Relaxed structures: Ge/Si0.1875Ge0.8125 on Si0.03125Ge0.96875(001)

Each layer is strained to the substrate's lattice, and an alloy is one quasirandom cell.

Bulk Si0.1875Ge0.8125, strained in its (001) plane (26 Ge and 6 Si atoms), relaxed in r2SCAN+rVV10:
32
Lattice="7.9804 0 0 0 7.9804 0 0 0 11.1493" pbc="T T T"
Ge -0.001 3.99 0.71
Ge 3.991 3.99 0.709
Ge 4.021 7.979 0.725
Ge 7.949 7.979 0.727
Ge 1.991 0.026 2.119
Ge 1.991 3.963 2.12
Ge 5.989 4.017 2.12
Si 5.989 7.955 2.119
Si 1.986 1.998 3.503
Ge 5.994 1.968 3.475
Ge 1.986 5.981 3.504
Si 5.994 6.011 3.476
Ge 0.019 1.996 4.901
Ge 3.971 1.996 4.854
Ge 4.024 5.986 4.855
Ge 7.945 5.987 4.901
Ge 3.99 0.001 6.258
Si 7.979 0.001 6.258
Ge 4.021 3.991 6.274
Si 7.951 3.991 6.274
Ge 6.013 0.005 7.636
Ge 1.968 3.995 7.637
Si 6.013 3.986 7.635
Ge 1.967 7.976 7.636
Ge 5.994 2.023 9.023
Ge 5.995 5.959 9.023
Ge 1.987 1.991 9.053
Ge 1.988 5.989 9.053
Ge 4.004 1.994 10.446
Ge 3.995 5.985 10.446
Ge 7.967 1.994 10.46
Ge 7.977 5.985 10.459

A superlattice of the two layers (87 Ge and 9 Si atoms), relaxed in r2SCAN:
96
Lattice="7.9804 0 0 0 7.9804 0 0 0 33.6938" pbc="T T T"
Ge 0 0.001 0.718
Ge 3.99 0.001 0.715
Ge 3.996 3.991 0.704
Ge 7.975 3.991 0.707
Ge 5.983 0.006 2.129
Ge 1.997 3.996 2.117
Ge 5.983 3.985 2.127
Ge 1.997 7.975 2.127
Ge 1.995 1.997 3.533
Ge 5.985 1.996 3.544
Ge 1.995 5.984 3.542
Ge 5.985 5.985 3.536
Ge 0.002 1.996 4.953
Ge 3.988 1.996 4.953
Ge 3.991 5.984 4.953
Ge 7.979 5.984 4.953
Ge 0 0 6.366
Ge 3.989 0 6.366
Ge 0 3.99 6.367
Ge 3.99 3.99 6.368
Ge 1.995 0 7.781
Ge 5.985 0 7.781
Ge 1.995 3.991 7.781
Ge 5.985 3.99 7.781
Ge 1.995 1.995 9.195
Ge 5.985 1.996 9.196
Ge 1.995 5.985 9.195
Ge 5.985 5.985 9.196
Ge 0 1.996 10.611
Ge 3.989 1.996 10.61
Ge 0.001 5.985 10.611
Ge 3.989 5.984 10.61
Ge 0 0 12.024
Ge 3.99 0 12.022
Ge 0.001 3.99 12.028
Ge 3.989 3.99 12.026
Ge 1.996 0.001 13.437
Ge 1.996 3.988 13.448
Ge 5.984 3.991 13.439
Ge 5.984 7.978 13.437
Ge 5.983 1.994 14.847
Ge 1.996 1.988 14.864
Ge 1.996 5.991 14.855
Ge 5.983 5.986 14.856
Ge 3.999 1.988 16.274
Ge 7.971 1.988 16.266
Ge 0.002 5.99 16.265
Ge 3.988 5.99 16.273
Ge -0.001 3.989 17.664
Ge 3.99 3.989 17.677
Ge 4.015 7.979 17.705
Ge 7.954 7.979 17.692
Ge 1.987 0.027 19.095
Ge 1.987 3.962 19.085
Ge 5.992 4.017 19.082
Si 5.992 7.954 19.083
Ge 5.996 1.968 20.44
Si 5.996 6.011 20.441
Si 1.984 2 20.472
Ge 1.984 5.98 20.472
Ge 3.972 1.997 21.819
Ge 4.025 5.985 21.819
Ge 0.018 1.996 21.87
Ge 7.944 5.986 21.869
Ge 3.991 0.001 23.223
Si 7.979 0.001 23.224
Ge 4.022 3.991 23.241
Si 7.95 3.991 23.242
Ge 6.014 0.005 24.601
Ge 1.967 3.995 24.603
Si 6.014 3.986 24.601
Ge 1.966 7.976 24.602
Ge 1.986 1.991 26.019
Ge 5.996 2.024 25.988
Ge 1.987 5.989 26.02
Ge 5.997 5.958 25.988
Ge 4.006 1.995 27.409
Ge 7.967 1.995 27.427
Ge 3.997 5.984 27.409
Ge 7.976 5.985 27.427
Ge 0 3.99 28.83
Ge 3.991 3.99 28.821
Ge 4.024 7.979 28.834
Ge 7.947 7.979 28.844
Ge 1.996 0.027 30.226
Ge 1.996 3.962 30.237
Ge 5.985 4.018 30.237
Si 5.984 7.955 30.234
Si 1.997 1.992 31.612
Ge 5.985 1.967 31.592
Ge 1.996 5.988 31.612
Si 5.983 6.013 31.593
Ge 0.024 1.99 32.989
Ge 3.968 1.99 32.987
Ge 4.021 5.992 32.987
Ge 7.949 5.992 32.989
